Relaxed crystal structures

In2Ti4N3 (P-3m1), relaxed in r2SCAN:
{"group": "P-3m1", "cell": {"a": 3.051, "c": 14.602}, "sites": [["N", "1a", 0, 0, 0], ["Ti", "2d", "1/3", "2/3", 0.0846], ["N", "2d", "2/3", "1/3", 0.1673], ["Ti", "2c", 0, 0, 0.2418], ["In", "2d", "1/3", "2/3", 0.4067]]}

In2Ti4N3 (R-3m), relaxed in r2SCAN:
{"group": "R-3m", "cell": {"a": 3.05, "c": 44.081}, "sites": [["N", "3a", 0, 0, 0], ["Ti", "6c", 0, 0, 0.3614], ["N", "6c", 0, 0, 0.7221], ["Ti", "6c", 0, 0, 0.0803], ["In", "6c", 0, 0, 0.4676]]}

InHf4Sn2N3 (R-3m), relaxed in r2SCAN:
{"group": "R-3m", "cell": {"a": 3.217, "c": 55.849}, "sites": [["N", "3a", 0, 0, 0], ["Hf", "6c", 0, 0, 0.3574], ["N", "6c", 0, 0, 0.7128], ["Hf", "6c", 0, 0, 0.0693], ["Sn", "6c", 0, 0, 0.4462], ["In", "3b", 0, 0, 0.5]]}

InTi4N5 (R-3m), relaxed in r2SCAN:
{"group": "R-3m", "cell": {"a": 3.011, "c": 42.13}, "sites": [["N", "3a", 0, 0, 0], ["Ti", "6c", 0, 0, 0.3617], ["N", "6c", 0, 0, 0.724], ["Ti", "6c", 0, 0, 0.0894], ["N", "6c", 0, 0, 0.4446], ["In", "3b", 0, 0, 0.5]]}

In2Ti4N5 (R-3m), relaxed in r2SCAN:
{"group": "R-3m", "cell": {"a": 3.034, "c": 50.713}, "sites": [["N", "3a", 0, 0, 0], ["Ti", "6c", 0, 0, 0.3565], ["N", "6c", 0, 0, 0.7143], ["Ti", "6c", 0, 0, 0.0733], ["N", "6c", 0, 0, 0.4253], ["In", "6c", 0, 0, 0.4691]]}

In2Ti4N5 (P-3m1), relaxed in r2SCAN:
{"group": "P-3m1", "cell": {"a": 3.035, "c": 17.154}, "sites": [["N", "1a", 0, 0, 0], ["Ti", "2d", "1/3", "2/3", 0.0686], ["N", "2d", "2/3", "1/3", 0.1407], ["Ti", "2c", 0, 0, 0.2171], ["N", "2d", "1/3", "2/3", 0.2719], ["In", "2d", "1/3", "2/3", 0.4027]]}

In2Ti6N7 (P-3m1), relaxed in r2SCAN:
{"group": "P-3m1", "cell": {"a": 3.022, "c": 21.785}, "sites": [["N", "1a", 0, 0, 0], ["Ti", "2d", "1/3", "2/3", 0.0565], ["N", "2d", "2/3", "1/3", 0.1112], ["Ti", "2c", 0, 0, 0.166], ["N", "2d", "1/3", "2/3", 0.2223], ["Ti", "2d", "2/3", "1/3", 0.2825], ["N", "2c", 0, 0, 0.3262], ["In", "2c", 0, 0, 0.4282]]}

In2Ti6N7 (R-3m), relaxed in r2SCAN:
{"group": "R-3m", "cell": {"a": 3.017, "c": 65.386}, "sites": [["N", "3a", 0, 0, 0], ["Ti", "6c", 0, 0, 0.3522], ["N", "6c", 0, 0, 0.7038], ["Ti", "6c", 0, 0, 0.0554], ["N", "6c", 0, 0, 0.4075], ["Ti", "6c", 0, 0, 0.7606], ["N", "6c", 0, 0, 0.1093], ["In", "6c", 0, 0, 0.4737]]}

In2Ti6N7 (P63/mmc), relaxed in r2SCAN:
{"group": "P6_3/mmc", "cell": {"a": 3.023, "c": 43.554}, "sites": [["N", "2a", 0, 0, 0], ["Ti", "4f", "1/3", "2/3", 0.0283], ["N", "4f", "1/3", "2/3", 0.5556], ["Ti", "4e", 0, 0, 0.0829], ["N", "4f", "1/3", "2/3", 0.1112], ["Ti", "4f", "1/3", "2/3", 0.6413], ["N", "4e", 0, 0, 0.163], ["In", "4e", 0, 0, 0.2141]]}
